Relaxed structures: Ir(111) on ZrO2(110) (polar orthorhombic hafnia structure)

The metal film is strained to fit the substrate, and the learned potential PET-MAD placed it. DFT then relaxed the substrate's upper half and the film's two nearest planes, with the rest of the film rigid.

The substrate's slab alone (48 O and 24 Zr atoms), relaxed in r2SCAN+rVV10:
72
Lattice="-7.3076 0 0 0 -10.1686 0 0 0 29.1585" pbc="T T F"
O -2.486 -8.962 5.5
O -6.895 -6.737 5.522
O -2.486 -3.877 5.5
O -6.895 -1.652 5.522
O -2.376 -6.33 5.686
O -2.376 -1.245 5.686
Zr -4.077 -10.152 5.941
Zr -4.077 -5.068 5.941
O -5.995 -9.323 6.035
Zr -0.707 -5.159 5.969
O -5.995 -4.239 6.035
Zr -0.707 -0.075 5.969
O -4.48 -6.889 6.818
O -4.48 -1.805 6.818
Zr -6.332 -7.603 7.267
Zr -2.503 -7.635 7.251
Zr -2.503 -2.55 7.251
Zr -6.332 -2.519 7.267
O -0.806 -8.898 7.598
O -0.806 -3.813 7.598
O -3.681 -9.427 7.717
O -0.748 -6.336 7.718
O -3.681 -4.342 7.717
O -0.748 -1.252 7.718
O -5.965 -8.905 9.092
O -3.103 -6.914 9.13
O -5.965 -3.821 9.092
O -3.103 -1.829 9.13
O -5.863 -6.356 9.201
O -5.863 -1.271 9.201
Zr -0.378 -10.147 9.422
Zr -0.378 -5.062 9.422
Zr -4.197 -5.102 9.591
Zr -4.197 -0.018 9.591
O -2.206 -9.458 10.001
O -2.206 -4.373 10.001
O -0.691 -6.916 10.467
O -0.691 -1.832 10.467
Zr -6.017 -7.644 10.867
Zr -6.017 -2.56 10.867
Zr -2.528 -7.603 11.035
Zr -2.528 -2.519 11.035
O -7.113 -9.456 11.326
O -4.352 -8.897 11.256
O -7.113 -4.372 11.326
O -4.352 -3.813 11.256
O -4.25 -6.362 11.364
O -4.25 -1.278 11.364
O -2.158 -8.876 12.739
O -6.529 -6.882 12.742
O -2.158 -3.792 12.739
O -6.529 -1.798 12.742
O -2.101 -6.353 12.859
O -2.101 -1.269 12.859
Zr -3.882 -10.143 13.191
Zr -3.882 -5.059 13.191
Zr -0.403 -5.091 13.206
Zr -0.403 -0.007 13.206
O -5.734 -9.429 13.638
O -5.734 -4.345 13.638
O -4.218 -6.777 14.424
O -4.218 -1.693 14.424
Zr -2.199 -7.699 14.488
Zr -6.135 -7.609 14.518
Zr -2.199 -2.615 14.488
Zr -6.135 -2.525 14.518
O -0.53 -8.87 14.771
O -0.53 -3.786 14.771
O -3.321 -9.275 14.935
O -3.321 -4.191 14.935
O -0.42 -6.418 14.958
O -0.42 -1.333 14.958

The strained film alone (44 Ir atoms), relaxed in r2SCAN+rVV10:
44
Lattice="-7.3076 0 0 0 -10.1686 0 0 0 29.1585" pbc="T T F"
Ir -2.416 -9.938 17.394
Ir -7.066 -9.013 17.394
Ir -4.409 -8.089 17.394
Ir -1.751 -7.164 17.394
Ir -6.402 -6.24 17.394
Ir -3.744 -5.316 17.394
Ir -1.087 -4.391 17.394
Ir -5.737 -3.467 17.394
Ir -3.08 -2.542 17.394
Ir -0.423 -1.618 17.394
Ir -5.073 -0.693 17.394
Ir -3.991 -9.647 19.528
Ir -1.334 -8.723 19.528
Ir -5.984 -7.798 19.528
Ir -3.327 -6.874 19.528
Ir -0.669 -5.949 19.528
Ir -5.32 -5.025 19.528
Ir -2.662 -4.101 19.528
Ir -0.005 -3.176 19.528
Ir -4.655 -2.252 19.528
Ir -1.998 -1.327 19.528
Ir -6.649 -0.403 19.528
Ir -5.565 -9.354 21.661
Ir -2.908 -8.43 21.661
Ir -0.25 -7.505 21.661
Ir -4.901 -6.581 21.661
Ir -2.243 -5.657 21.661
Ir -6.894 -4.732 21.661
Ir -4.236 -3.808 21.661
Ir -1.579 -2.883 21.661
Ir -6.229 -1.959 21.661
Ir -3.572 -1.034 21.661
Ir -0.915 -0.11 21.661
Ir -2.465 -9.971 23.875
Ir -7.115 -9.046 23.875
Ir -4.458 -8.122 23.875
Ir -1.8 -7.197 23.875
Ir -6.451 -6.273 23.875
Ir -3.793 -5.348 23.875
Ir -1.136 -4.424 23.875
Ir -5.786 -3.5 23.875
Ir -3.129 -2.575 23.875
Ir -0.472 -1.651 23.875
Ir -5.122 -0.726 23.875
